Relaxed structures from a DFT study of the Al vacancy at the threading mixed (a+c) dislocation in AlN (P63mc)

They can include metastable forms and reference structures, such as a clean host or a free molecule. Learned potentials proposed many of the starting structures, and made any amorphous part.

The defect in the dipole's cell (Al335N336, charge -3), relaxed in r2SCAN:
671
Lattice="18.421 -18.8895 1.8583 18.7425 18.8895 -2.6399 0 0 9.9566" pbc="T T T"
N 13.546 11.804 -1.687
N 21.323 8.98 -1.506
N 16.712 11.746 -1.469
N 22.902 11.655 -1.537
N 19.836 11.696 -1.422
N 15.298 14.501 -1.373
Al 27.487 7.261 -1.337
N 18.463 14.417 -1.257
N 21.556 14.372 -1.29
Al 25.947 9.863 -1.247
Al 13.503 9.956 -1.138
Al 15.119 7.214 -0.99
Al 24.445 7.208 -1.034
Al 22.886 9.874 -0.98
Al 24.477 12.528 -1.015
N 17.293 17.147 -0.989
N 20.375 17.092 -0.997
Al 26.075 4.582 -0.921
Al 18.269 7.214 -0.868
Al 21.38 7.2 -0.88
Al 16.663 9.926 -0.933
Al 19.796 9.896 -0.879
Al 15.142 12.661 -0.933
Al 16.838 4.515 -0.787
Al 23.047 4.517 -0.785
Al 18.305 12.602 -0.796
Al 21.415 12.57 -0.822
Al 34.514 0.97 -0.68
Al 27.921 2.108 -0.658
Al 19.969 4.514 -0.74
Al 31.505 1.2 -0.643
Al 18.684 1.815 -0.561
Al 21.787 1.813 -0.565
Al 24.882 1.848 -0.613
N 31.725 4.561 -0.598
Al 16.947 15.333 -0.614
Al 20.068 15.282 -0.59
Al 29.578 -0.413 -0.478
Al 23.594 -0.879 -0.34
Al 26.673 -0.79 -0.337
Al 33.34 3.697 -0.287
Al 18.891 18.006 -0.299
Al 9.416 0.506 -0.164
Al 25.455 -3.553 -0.069
N 30.385 -4.28 -0.004
Al 6.524 0.772 0.005
Al 3.491 0.867 0.036
N 7.054 4.46 -0.005
Al 28.66 -3.437 0.143
Al 27.188 -6.227 0.217
Al 13.146 -3.656 0.211
N 28.966 4.664 0.303
N 8.827 7.122 0.319
Al 5.422 3.543 0.383
Al 30.47 3.72 0.51
N 10.392 4.311 0.459
N 27.469 7.234 0.541
N 10.406 9.936 0.478
Al 30.357 -6.113 0.567
N 8.746 -4.642 0.646
Al 8.619 3.489 0.553
N 25.91 9.862 0.639
Al 11.759 -6.366 0.677
Al 7.182 6.223 0.723
N 11.973 7.14 0.664
N 7.178 -7.277 0.797
N 13.528 9.959 0.779
N 32.628 -1.606 0.895
Al 29.054 6.367 0.938
N 15.141 7.205 0.923
N 24.436 7.195 0.851
N 22.865 9.881 0.912
N 24.425 12.555 0.874
Al 10.253 -9.017 0.977
Al 10.302 -3.802 1.044
N 13.693 4.43 0.957
N 26.134 4.54 0.967
Al 10.366 6.135 1.048
N 18.285 7.208 1.037
N 21.385 7.193 1.017
N 16.676 9.929 0.974
N 19.792 9.901 1.021
N 15.162 12.675 0.978
Al 32.226 -3.415 1.098
N 16.869 4.496 1.122
N 23.078 4.498 1.107
Al 27.489 8.995 1.074
N 18.294 12.618 1.107
N 21.382 12.59 1.075
Al 8.757 -6.398 1.205
N 5.832 -4.575 1.158
N 34.522 1.017 1.222
N 31.515 1.289 1.217
N 27.973 2.02 1.227
N 19.995 4.5 1.161
Al 11.941 8.987 1.21
N 12.519 1.631 1.292
N 15.611 1.76 1.312
N 18.711 1.796 1.343
N 21.808 1.795 1.337
N 24.896 1.818 1.282
N 20.017 15.313 1.312
N 16.909 15.356 1.292
N 7.769 -1.947 1.431
N 29.545 -0.476 1.378
Al 13.563 6.267 1.422
Al 26.009 6.34 1.379
Al 24.424 8.975 1.402
Al 13.52 11.796 1.373
N 11.222 -1.381 1.54
N 26.669 -0.816 1.549
Al 12.161 3.455 1.526
Al 15.083 9.031 1.47
Al 22.925 11.652 1.55
N 4.707 -1.842 1.576
N 14.292 -1.007 1.634
N 17.415 -0.924 1.577
N 20.516 -0.913 1.557
N 23.607 -0.9 1.56
Al 34.248 -0.806 1.582
Al 27.786 3.829 1.611
N 33.359 3.772 1.593
Al 16.723 6.314 1.611
Al 22.951 6.299 1.592
Al 18.231 9.013 1.597
Al 21.346 8.986 1.577
Al 16.698 11.731 1.601
N 18.846 18.047 1.599
N 22.306 -14.383 1.697
N 19.185 -14.346 1.684
Al 7.406 -3.729 1.712
N 9.418 0.57 1.67
Al 15.323 3.58 1.719
Al 24.666 3.627 1.707
Al 19.854 6.307 1.661
Al 19.837 11.687 1.656
Al 15.258 14.464 1.694
N 16.119 -14.289 1.777
N 19.229 -3.617 1.762
N 22.337 -3.616 1.758
N 25.478 -3.578 1.839
Al 31.309 -0.522 1.772
Al 18.462 3.609 1.796
Al 21.575 3.605 1.793
Al 18.441 14.395 1.817
Al 21.548 14.355 1.794
Al 18.842 -17.984 1.913
N 17.812 -11.658 1.917
N 20.914 -11.686 1.853
N 24.062 -11.715 1.937
N 19.414 -8.995 1.939
N 22.535 -9.009 1.937
N 17.828 -6.315 1.949
N 20.926 -6.314 1.881
N 24.058 -6.309 1.936
N 16.154 -3.637 1.854
N 6.529 0.804 1.88
N 3.505 0.893 1.936
Al 26.525 1.02 1.937
Al 4.401 -3.647 1.966
N 28.677 -3.453 2.036
Al 14.116 0.83 2.005
Al 17.192 0.895 2
Al 20.291 0.903 2.001
Al 23.399 0.92 1.986
Al 29.687 1.517 1.998
Al 33.055 1.992 1.974
N 14.732 -11.662 2.146
N 16.324 -9.001 2.091
N 25.687 -9.009 2.074
N 27.216 -6.241 2.127
N 13.128 -3.764 2.085
Al 11.175 0.543 2.118
Al 17.274 17.125 2.089
Al 20.354 17.071 2.081
Al 17.629 -15.264 2.229
Al 20.716 -15.298 2.185
N 14.77 -6.349 2.163
Al 18.995 -1.803 2.22
Al 22.099 -1.797 2.213
Al 25.207 -1.746 2.241
Al 28.303 -1.593 2.22
Al 9.383 -1.286 2.241
Al 15.895 -1.826 2.281
Al 6.323 -1.019 2.259
Al 3.233 -0.928 2.312
N 30.414 3.521 2.302
N 5.45 3.57 2.291
Al 19.353 -12.589 2.411
Al 22.462 -12.616 2.414
N 13.269 -9.011 2.408
Al 17.714 -4.509 2.448
Al 20.8 -4.504 2.389
Al 23.935 -4.485 2.428
Al 12.786 -1.98 2.423
N 8.642 3.476 2.428
Al 20.969 -9.904 2.499
Al 19.388 -7.202 2.515
Al 22.496 -7.204 2.504
N 11.726 -6.415 2.542
N 30.406 -6.121 2.492
Al 8.159 1.622 2.544
Al 16.291 -12.566 2.554
N 11.713 -11.613 2.625
Al 17.882 -9.894 2.58
Al 24.095 -9.918 2.565
Al 25.645 -7.179 2.623
Al 14.688 -4.553 2.643
Al 27.129 -4.386 2.586
Al 5.113 1.738 2.642
Al 2.028 1.798 2.633
Al 31.927 4.56 2.583
N 7.221 6.235 2.632
Al 16.325 -7.219 2.668
Al 14.824 -9.908 2.821
Al 27.243 -9.933 2.767
N 10.173 -3.747 2.823
N 29.028 6.193 2.837
Al 13.249 -12.572 2.877
N 10.21 -9.023 2.855
Al 28.799 -7.103 2.886
Al 13.298 -7.251 2.983
N 32.167 -3.439 2.977
N 10.424 6.149 2.976
N 27.442 8.906 2.954
N 8.69 -6.395 3.078
Al 11.715 -4.647 3.105
Al 30.425 -4.279 3.093
Al 7.136 4.36 3.087
N 11.976 8.982 3.127
Al 11.795 -9.885 3.242
N 13.598 6.265 3.331
N 25.957 6.291 3.255
N 24.379 8.941 3.289
N 13.546 11.804 3.29
Al 10.27 -7.271 3.447
N 12.16 3.486 3.41
Al 8.808 7.097 3.378
N 15.102 9.033 3.381
N 22.901 11.647 3.439
N 34.22 -0.759 3.476
N 27.743 3.742 3.522
N 16.725 6.305 3.516
N 22.914 6.269 3.486
N 18.23 9.013 3.5
N 21.325 8.976 3.473
Al 10.38 9.925 3.539
N 16.71 11.749 3.51
N 7.292 -3.65 3.576
N 31.298 -0.524 3.638
N 15.317 3.566 3.626
N 24.622 3.585 3.595
Al 10.439 4.313 3.579
N 19.834 6.291 3.562
Al 27.561 7.148 3.6
N 19.837 11.696 3.556
N 15.291 14.513 3.611
N 18.44 3.588 3.7
N 21.539 3.576 3.692
Al 11.956 7.139 3.722
Al 25.959 9.812 3.729
N 18.463 14.419 3.722
N 21.559 14.373 3.69
N 18.857 -17.955 3.814
Al 8.827 -4.649 3.755
N 26.464 0.968 3.843
Al 29.554 4.418 3.784
Al 13.503 9.955 3.839
Al 7.234 -7.271 3.904
N 4.325 -3.609 3.858
N 11.188 0.561 3.945
N 14.124 0.796 3.892
N 17.177 0.865 3.898
N 20.259 0.874 3.903
N 23.356 0.886 3.891
N 29.568 1.326 3.87
N 33.005 2.057 3.86
Al 24.467 7.19 3.946
Al 32.633 -1.633 3.995
Al 13.665 4.463 4.024
Al 26.154 4.571 4.01
Al 15.121 7.213 3.988
Al 16.663 9.927 4.045
Al 22.892 9.865 3.996
Al 24.482 12.51 3.956
Al 15.139 12.667 4.045
N 20.383 17.095 3.984
N 17.299 17.151 3.992
N 20.734 -15.269 4.091
N 17.645 -15.232 4.129
N 18.967 -1.834 4.121
N 22.067 -1.828 4.115
N 25.17 -1.789 4.142
N 28.238 -1.679 4.094
N 9.26 -1.135 4.072
Al 18.273 7.213 4.11
Al 21.389 7.195 4.097
Al 19.799 9.895 4.098
N 15.874 -1.863 4.176
N 6.241 -0.971 4.16
N 3.168 -0.885 4.213
Al 16.845 4.513 4.192
Al 19.982 4.513 4.236
Al 23.084 4.507 4.183
Al 18.306 12.603 4.182
Al 21.419 12.569 4.156
N 19.359 -12.565 4.309
N 22.477 -12.593 4.318
Al 5.853 -4.59 4.255
N 17.684 -4.535 4.344
N 20.778 -4.525 4.29
N 23.92 -4.509 4.335
N 12.793 -2.04 4.301
Al 34.478 1.003 4.294
Al 27.945 2.015 4.315
N 16.291 -12.534 4.442
N 20.968 -9.895 4.4
N 19.37 -7.209 4.412
N 22.491 -7.211 4.409
Al 31.396 1.268 4.367
Al 12.507 1.649 4.382
N 8.059 1.68 4.373
Al 15.593 1.785 4.394
Al 18.689 1.813 4.419
Al 21.788 1.813 4.416
Al 24.885 1.847 4.374
N 31.692 4.732 4.396
Al 16.946 15.337 4.362
Al 20.071 15.283 4.388
Al 17.372 -17.045 4.526
N 17.87 -9.882 4.473
N 24.109 -9.915 4.473
N 25.655 -7.192 4.536
N 14.644 -4.598 4.528
N 27.126 -4.425 4.505
Al 29.589 -0.512 4.497
N 1.979 1.841 4.532
N 5.057 1.788 4.541
N 16.293 -7.231 4.557
Al 7.755 -1.999 4.575
Al 17.392 -0.9 4.649
Al 20.496 -0.893 4.632
Al 23.593 -0.878 4.637
Al 26.679 -0.796 4.64
N 13.237 -12.544 4.739
N 14.804 -9.908 4.705
N 27.272 -9.937 4.684
Al 4.684 -1.87 4.666
Al 14.258 -0.968 4.697
Al 9.503 0.616 4.732
Al 18.897 18.008 4.678
Al 19.221 -14.38 4.77
Al 22.345 -14.423 4.775
N 28.83 -7.121 4.804
Al 19.212 -3.598 4.839
Al 22.319 -3.597 4.831
Al 33.206 3.754 4.751
Al 16.166 -14.331 4.886
Al 20.933 -11.706 4.931
N 13.261 -7.318 4.865
N 11.698 -4.839 4.939
Al 16.14 -3.608 4.941
Al 25.461 -3.554 4.905
Al 10.993 -1.57 4.87
Al 17.846 -11.674 5.005
Al 24.071 -11.749 5.008
Al 19.425 -8.996 5.02
Al 22.533 -9.015 5.011
Al 17.828 -6.3 5.031
Al 20.918 -6.304 4.958
Al 24.042 -6.298 5.008
N 30.387 -4.27 4.989
Al 6.573 0.783 4.972
Al 3.495 0.866 5.016
N 7.158 4.388 5
N 11.746 -9.94 5.122
Al 25.671 -9.017 5.14
Al 28.664 -3.413 5.148
Al 14.79 -11.682 5.237
Al 16.35 -8.998 5.177
Al 27.191 -6.227 5.192
Al 13.111 -3.712 5.194
N 10.201 -7.36 5.327
Al 14.775 -6.335 5.251
N 8.844 7.117 5.294
Al 5.47 3.538 5.353
Al 13.317 -9.044 5.508
Al 30.357 -6.113 5.546
N 10.453 4.298 5.484
N 27.464 7.191 5.481
N 10.408 9.931 5.455
N 8.707 -4.76 5.599
N 11.982 7.144 5.638
N 25.908 9.848 5.613
Al 11.805 -11.691 5.728
Al 11.778 -6.476 5.684
Al 8.812 3.248 5.694
Al 7.214 6.184 5.683
N 7.174 -7.329 5.783
Al 10.312 -3.857 5.779
N 29.18 4.496 5.773
N 24.435 7.196 5.835
N 13.53 9.959 5.757
N 24.421 12.546 5.846
N 32.641 -1.576 5.897
N 13.711 4.452 5.937
N 26.056 4.558 5.882
Al 29.05 6.38 5.931
N 15.147 7.212 5.9
N 22.863 9.879 5.89
Al 10.266 -9.082 5.961
Al 10.375 6.143 6.035
N 18.286 7.21 6.014
N 21.383 7.193 5.993
Al 27.483 8.968 6.033
N 16.677 9.931 5.952
N 19.792 9.901 5.998
N 15.16 12.675 5.955
N 5.828 -4.588 6.135
Al 32.216 -3.387 6.08
N 16.874 4.501 6.1
N 19.994 4.501 6.138
N 23.069 4.494 6.079
N 18.294 12.618 6.085
N 21.381 12.589 6.053
Al 8.757 -6.461 6.187
N 34.519 1.024 6.194
N 27.98 1.928 6.185
Al 11.943 8.987 6.188
N 29.585 -0.75 6.304
N 31.453 1.328 6.266
N 12.572 1.678 6.269
N 15.631 1.772 6.296
N 18.719 1.798 6.323
N 21.812 1.794 6.318
N 24.913 1.816 6.28
N 20.018 15.312 6.289
N 16.909 15.351 6.268
N 17.322 -16.999 6.421
N 9.562 1.362 6.449
Al 27.575 3.695 6.447
Al 13.57 6.278 6.401
Al 26.003 6.334 6.357
Al 15.085 9.034 6.449
Al 24.421 8.974 6.381
Al 13.519 11.795 6.351
N 7.834 -1.974 6.462
N 20.522 -0.913 6.534
N 23.61 -0.905 6.537
N 26.68 -0.852 6.539
Al 12.167 3.475 6.482
Al 22.923 11.649 6.527
N 4.728 -1.837 6.564
N 14.344 -0.98 6.595
N 17.43 -0.92 6.552
Al 34.251 -0.801 6.561
N 33.278 3.791 6.622
Al 16.724 6.318 6.588
Al 19.853 6.307 6.638
Al 22.946 6.296 6.564
Al 18.231 9.014 6.574
Al 21.345 8.986 6.553
Al 16.698 11.732 6.578
Al 19.837 11.687 6.634
N 18.845 18.043 6.577
N 22.323 -14.392 6.68
N 19.173 -14.349 6.668
Al 7.429 -3.778 6.664
N 19.229 -3.617 6.741
N 22.335 -3.619 6.736
N 11.273 -1.065 6.742
Al 15.324 3.588 6.694
Al 24.638 3.627 6.699
Al 15.257 14.462 6.667
N 16.068 -14.292 6.78
N 20.915 -11.692 6.833
N 16.153 -3.629 6.837
N 25.473 -3.595 6.815
Al 31.264 -0.495 6.761
Al 18.461 3.611 6.773
Al 21.567 3.604 6.77
Al 18.442 14.393 6.794
Al 21.548 14.353 6.77
Al 18.832 -17.977 6.89
N 17.803 -11.657 6.899
N 24.077 -11.738 6.914
N 19.412 -8.997 6.918
N 22.537 -9.019 6.915
N 17.825 -6.311 6.927
N 20.925 -6.317 6.859
N 24.055 -6.317 6.915
Al 4.412 -3.647 6.944
N 6.616 0.845 6.886
N 3.52 0.895 6.916
Al 26.547 0.977 6.936
Al 29.753 1.931 6.926
Al 33.063 1.985 6.929
Al 14.119 0.847 6.965
Al 17.199 0.898 6.976
Al 20.294 0.902 6.98
Al 23.403 0.914 6.963
N 30.028 3.909 6.974
N 14.716 -11.625 7.13
N 16.319 -8.988 7.07
N 25.687 -9.02 7.051
N 14.756 -6.332 7.139
N 27.208 -6.262 7.104
N 13.104 -3.711 7.065
N 28.66 -3.513 7.058
Al 11.111 0.725 7.103
Al 17.27 17.114 7.064
Al 20.355 17.068 7.058
Al 17.597 -15.258 7.212
Al 20.717 -15.298 7.161
Al 19.002 -1.803 7.197
Al 22.101 -1.799 7.191
Al 25.206 -1.763 7.216
Al 28.319 -1.65 7.228
Al 6.385 -1.007 7.211
Al 9.651 -1.93 7.304
Al 12.839 -1.889 7.334
Al 15.914 -1.815 7.252
Al 3.248 -0.927 7.29
N 5.455 3.59 7.266
Al 19.346 -12.59 7.39
Al 22.468 -12.623 7.393
N 13.255 -8.989 7.393
Al 17.712 -4.506 7.425
Al 20.799 -4.506 7.366
Al 23.929 -4.493 7.405
Al 31.743 4.579 7.417
Al 16.266 -12.555 7.529
Al 20.967 -9.908 7.477
Al 24.098 -9.933 7.54
Al 19.385 -7.203 7.492
Al 22.494 -7.211 7.481
N 30.407 -6.132 7.467
N 11.678 -11.588 7.607
Al 17.875 -9.89 7.558
Al 16.317 -7.205 7.642
Al 25.639 -7.192 7.601
N 11.709 -6.378 7.562
Al 14.67 -4.53 7.604
Al 27.107 -4.42 7.569
Al 5.133 1.747 7.601
Al 8.203 1.739 7.632
Al 2.035 1.799 7.608
N 8.663 3.629 7.598
N 7.205 6.292 7.593
Al 27.245 -9.939 7.745
N 10.114 -3.738 7.699
Al 14.817 -9.883 7.805
N 10.195 -9.019 7.838
N 28.933 6.426 7.786
Al 13.223 -12.531 7.884
Al 28.797 -7.11 7.862
N 27.417 8.977 7.92
Al 13.291 -7.224 7.97
Al 11.678 -4.572 8.04
N 32.16 -3.433 7.959
Al 7.083 4.458 8.044
N 10.425 6.185 7.951
N 8.684 -6.391 8.07
Al 30.409 -4.289 8.056
N 11.977 8.988 8.106
Al 11.783 -9.865 8.224
N 27.47 3.67 8.294
N 13.594 6.271 8.313
N 25.942 6.308 8.25
N 24.378 8.963 8.27
Al 10.258 -7.271 8.427
N 12.143 3.494 8.384
Al 28.975 4.703 8.42
Al 8.803 7.114 8.353
N 15.102 9.034 8.361
N 7.293 -3.68 8.548
N 34.21 -0.774 8.456
Al 10.39 4.331 8.513
N 16.722 6.307 8.495
N 19.829 6.293 8.54
N 22.9 6.276 8.46
N 18.229 9.013 8.478
Al 10.379 9.93 8.516
N 31.258 -0.523 8.634
N 15.308 3.573 8.604
N 24.566 3.596 8.595
Al 8.842 -4.652 8.742
N 18.431 3.589 8.678
N 21.519 3.576 8.671
Al 11.951 7.146 8.701
N 18.859 -17.952 8.792
N 4.328 -3.611 8.836
N 26.495 0.966 8.84
N 33.068 2.021 8.805
Al 7.229 -7.28 8.873
Al 32.605 -1.656 8.946
N 14.092 0.814 8.868
N 17.168 0.868 8.877
N 20.256 0.873 8.882
N 23.356 0.88 8.864
N 29.686 1.619 8.854
N 11.095 0.661 8.998
Al 13.651 4.468 8.993
N 20.727 -15.267 9.066
N 17.62 -15.227 9.109
N 18.97 -1.833 9.099
N 22.068 -1.828 9.093
N 25.174 -1.79 9.118
N 28.276 -1.644 9.117
N 9.393 -1.328 9.097
N 6.259 -0.96 9.108
Al 5.848 -4.602 9.23
N 12.853 -1.992 9.222
N 15.887 -1.853 9.155
N 3.173 -0.884 9.19
N 19.348 -12.564 9.287
N 22.471 -12.587 9.297
N 17.683 -4.533 9.321
N 20.776 -4.524 9.268
N 23.917 -4.508 9.314
Al 12.491 1.715 9.346
N 16.263 -12.522 9.416
N 20.963 -9.892 9.378
N 24.101 -9.899 9.448
N 19.367 -7.208 9.39
N 22.487 -7.207 9.386
Al 15.58 1.793 9.363
Al 17.374 -17.043 9.504
N 17.861 -9.879 9.451
N 16.286 -7.221 9.534
N 25.652 -7.189 9.515
N 14.634 -4.577 9.493
N 27.112 -4.427 9.485
Al 7.733 -2.026 9.507
N 8.088 1.695 9.482
N 1.98 1.842 9.507
N 5.049 1.799 9.498
Al 4.69 -1.871 9.63
Al 11.255 -1.151 9.61
Al 17.402 -0.895 9.631
Al 20.498 -0.893 9.612
Al 19.21 -14.379 9.743
Al 22.335 -14.418 9.747
N 14.785 -9.883 9.691
N 27.27 -9.925 9.662
Al 14.302 -0.943 9.682
Al 16.133 -14.321 9.849
N 13.183 -12.502 9.773
N 13.239 -7.244 9.848
N 28.828 -7.118 9.782
Al 19.212 -3.597 9.818
Al 22.316 -3.597 9.81
Al 20.924 -11.703 9.908
Al 20.915 -6.302 9.936
N 11.603 -4.626 9.926
Al 16.145 -3.603 9.916
Al 17.833 -11.674 9.98
Al 24.056 -11.722 9.981
Al 19.42 -8.995 9.997
Al 22.527 -9.008 9.989
Al 17.827 -6.298 10.009
Al 24.039 -6.296 9.987
N 11.733 -9.869 10.101
Al 25.667 -9.01 10.118
Al 14.772 -11.666 10.22
Al 16.345 -8.991 10.157
Al 14.782 -6.311 10.235
N 10.197 -7.287 10.298
Al 13.306 -8.989 10.487
Al 11.774 -11.6 10.72
N 17.338 -17.006 11.4
